Relaxed surfaces of Pd2Pt8Se5As3 (P1)

Miller indices refer to the conventional cell with roughly a = 6.6 Å, b = 4.6 Å, c = 11.2 Å, alpha = 90.0°, beta = 103.0°, gamma = 90.0°. A slab's termination, or an adsorbate's site, needn't be the most stable one. Unless it was free, the lattice is the bulk crystal's, which may come from another functional.

A (001) slab (3 As, 2 Pd, 8 Pt and 5 Se atoms), relaxed in r2SCAN with the first 6 atoms held:
18
Lattice="4.6873 0 0 -0.033 6.6167 0 0 0 23.5382" pbc="T T F"
As 1.373 3.007 10.623
Se 4.111 5.659 10.572
Pt 2.809 1.099 11.047
Pt 0.443 4.287 12.51
As 3.721 2.38 12.963
Se 1.77 6.343 12.966
Pt 4.261 5.498 7.35
Se 2.904 0.828 7.529
Se 0.982 3.553 7.475
Pd 1.224 0 9.116
Pt 4.32 2.181 9.106
Pt 2.663 4.376 9.095
Pd 3.522 5.391 14.449
Pt 0.354 1.019 14.504
Pt 1.959 3.241 14.487
As 3.227 1.733 15.885
Se 0.456 4.492 16.054
Pt 1.86 6.46 16.299

A (001) slab (6 As, 4 Pd, 16 Pt and 10 Se atoms), relaxed in r2SCAN with the first 18 atoms held:
36
Lattice="8.0897 0 0 2.6961 7.6677 0 0 0 25.0825" pbc="T T F"
As 3.249 0.607 10.623
Se 4.297 3.727 10.572
As 8.642 4.441 10.623
Se 9.69 7.56 10.572
Pt 7.908 2.168 11.047
Pt 5.211 6.002 11.047
Pt 3.761 2.105 12.51
Pt 9.154 5.938 12.51
As 1.39 2.16 12.963
Se 6.206 2.201 12.966
Se 3.509 6.035 12.966
As 6.783 5.994 12.963
Pt 3.76 0.243 14.439
Pt 9.153 4.077 14.439
Pt 1.01 0.299 14.51
Pd 6.43 0.277 14.464
Pd 3.733 4.111 14.464
Pt 6.403 4.133 14.51
Se 8.896 5.061 7.432
Pt 9.65 7.345 7.365
Se 3.307 0.763 7.489
Se 7.723 1.946 7.541
Se 5.191 6.117 7.574
Pt 5.105 0.318 9.1
Pt 1.578 1.547 9.121
Pd 6.08 2.83 9.115
Pt 2.393 4.195 9.098
Pt 6.984 5.381 9.123
Pd 3.409 6.68 9.135
As 5.943 6.032 15.908
As 8.7 2.113 16.068
Se 4.002 2.16 16.107
Se 9.279 6.009 16.202
Pt 6.391 2.263 16.35
Pt 3.645 6.064 16.409
Pt 2.269 3.693 16.792

A (10-2) slab (9 As, 6 Pd, 24 Pt and 15 Se atoms), relaxed in r2SCAN with the first 18 atoms held:
54
Lattice="4.6873 0 0 0.0831 15.2764 0 0 0 27.1072" pbc="T T F"
Se 4.129 0.86 11.819
Se 0.546 8.474 11.866
Pt 2.676 2.799 12.001
Pt 2.032 10.45 12.035
Se 0.95 4.508 12.492
As 3.788 12.085 12.488
Pt 2.877 14.345 12.937
Pt 1.944 6.74 12.975
Pd 1.139 1.245 13.531
Pd 3.54 8.875 13.576
Pt 4.214 3.393 14.139
Pt 0.51 11.057 14.158
As 1.44 13.296 14.586
As 3.312 5.657 14.652
Pt 4.375 14.931 15.042
Pt 0.371 7.29 15.097
Se 2.845 1.684 15.231
Se 1.838 9.281 15.288
Se 4.24 5.51 7.156
Se 0.516 13.082 7.179
Pt 2.802 7.448 7.545
Pt 1.969 15.082 7.539
Se 1.091 9.146 7.758
As 3.552 1.464 7.862
Pt 2.907 3.748 8.312
Pt 1.917 11.383 8.351
Pd 1.242 5.886 8.923
Pd 3.534 13.502 8.942
Pt 0.375 0.468 9.532
Pt 4.339 8.073 9.536
As 1.414 2.671 9.901
As 3.339 10.313 9.97
Pt 4.387 4.329 10.405
Pt 0.368 11.959 10.447
Se 2.942 6.358 10.637
Se 1.841 13.951 10.667
Se 4.141 11.465 16.45
Se 0.555 3.81 16.464
Pt 2.689 13.41 16.649
Pt 2.041 5.78 16.688
As 3.764 7.434 17.186
Se 1 15.131 17.17
Pt 2.007 2.073 17.579
Pt 2.739 9.663 17.58
Pd 3.568 4.247 18.198
Pd 1.151 11.901 18.172
Pt 0.551 6.386 18.817
Pt 4.201 14.024 18.771
As 1.199 8.665 19.224
As 3.478 1.049 19.264
Pt 0.48 2.671 19.601
Pt 4.256 10.343 19.576
Se 2.825 12.367 19.937
Se 1.909 4.671 19.979

A (101) slab (9 As, 6 Pd, 24 Pt and 15 Se atoms), relaxed in r2SCAN with the first 18 atoms held:
54
Lattice="4.6873 0 0 -0.0157 14.0915 0 0 0 28.6233" pbc="T T F"
Pt 4.325 11.184 12.212
Se 0.95 13.32 12.225
Pt 2.827 9.037 12.61
Se 1.82 6.683 12.79
Pd 3.523 4.942 13.043
Se 0.529 3.203 13.292
Pt 4.23 0.771 13.481
As 1.39 10.587 13.801
Pt 2.676 12.681 13.885
Pt 0.354 6.317 14.756
As 3.738 8.39 14.822
Pt 1.927 4.156 15.117
Se 2.86 1.709 15.28
Pd 1.139 14.068 15.567
Se 4.129 12.329 15.8
Pt 0.46 9.962 15.994
As 3.295 5.731 16.343
Pt 1.982 7.795 16.411
Se 1.012 9.135 7.12
Pt 4.377 6.97 7.423
Se 1.859 2.47 7.608
Pt 2.916 4.767 7.756
Pd 3.47 0.677 8.061
Se 0.459 12.993 8.122
Pt 4.354 10.649 8.495
As 1.496 6.359 8.752
Pt 2.711 8.513 8.832
Pt 0.439 2.04 9.635
As 3.829 4.074 9.835
Pt 1.909 13.936 10.015
Se 2.917 11.572 10.217
Pd 1.241 9.844 10.536
Se 4.193 8.108 10.749
Pt 0.519 5.704 10.935
As 3.355 1.409 11.222
Pt 2.031 3.486 11.334
Pt 4.319 1.396 17.283
Se 0.95 3.539 17.327
Pt 2.825 13.292 17.669
Se 1.831 10.91 17.848
Pd 3.554 9.169 18.076
Se 0.515 7.416 18.36
Pt 4.153 5.065 18.581
As 1.429 0.793 18.783
Pt 2.684 2.853 19.003
Pt 0.344 10.482 19.834
As 3.765 12.596 19.855
Pt 1.926 8.283 20.141
Se 2.762 5.944 20.451
Pd 1.02 4.209 20.579
Pt 0.451 0.159 20.834
Se 4.062 2.447 20.984
As 3.176 9.946 21.291
Pt 1.972 12.1 21.27

A (102) slab (9 As, 6 Pd, 24 Pt and 15 Se atoms), relaxed in r2SCAN with the first 24 atoms held:
54
Lattice="4.6873 0 0 -0.0487 19.0287 0 0 0 27.7849" pbc="T T F"
Pt 0.321 11.318 11.447
Pt 4.308 1.749 11.453
Pt 4.197 5.632 11.696
Pt 0.427 15.161 11.667
Pt 1.894 9.331 12.37
Pt 2.761 18.814 12.409
Pt 1.949 13.183 12.647
Pt 2.659 3.637 12.667
As 1.373 1.596 13.144
As 3.262 11.175 13.132
Se 2.828 7.016 13.179
Se 1.755 16.594 13.21
Pd 1.122 5.423 13.918
Pd 3.457 14.983 13.918
Se 4.111 3.809 14.606
Se 0.463 13.373 14.622
Se 0.9 9.259 14.653
As 3.672 18.78 14.714
Pt 4.275 7.196 15.21
Pt 0.288 16.765 15.203
Pt 0.443 1.579 15.424
Pt 4.164 11.08 15.452
Pt 1.861 14.778 16.126
Pt 2.777 5.232 16.166
Se 0.948 17.303 7.094
Pt 4.264 15.35 7.969
Pt 4.257 19.02 8.125
Pt 2.768 13.348 8.879
Pt 2.617 17.196 8.964
Se 2.931 1.549 9.352
Se 1.748 11.089 9.376
As 1.397 15.189 9.418
Pd 1.181 19.026 10.198
Pd 3.418 9.543 10.268
Se 0.408 7.853 10.82
Se 0.943 3.864 10.857
Se 4.12 17.402 10.897
As 3.726 13.32 11.043
Pt 1.904 18.613 16.436
Pt 2.646 9.099 16.453
As 1.379 7.064 16.804
As 3.204 16.593 16.811
Se 1.785 3.005 16.953
Se 2.768 12.515 16.99
Pd 3.507 1.366 17.648
Pd 1.028 10.881 17.595
As 3.736 5.18 18.433
Se 0.406 18.758 18.439
Se 4.031 9.338 18.46
Pt 0.355 7.077 18.926
Pt 0.254 3.176 18.965
Pt 1.815 1.227 19.781
Pt 1.904 5.13 19.912
As 3.078 3.079 20.478
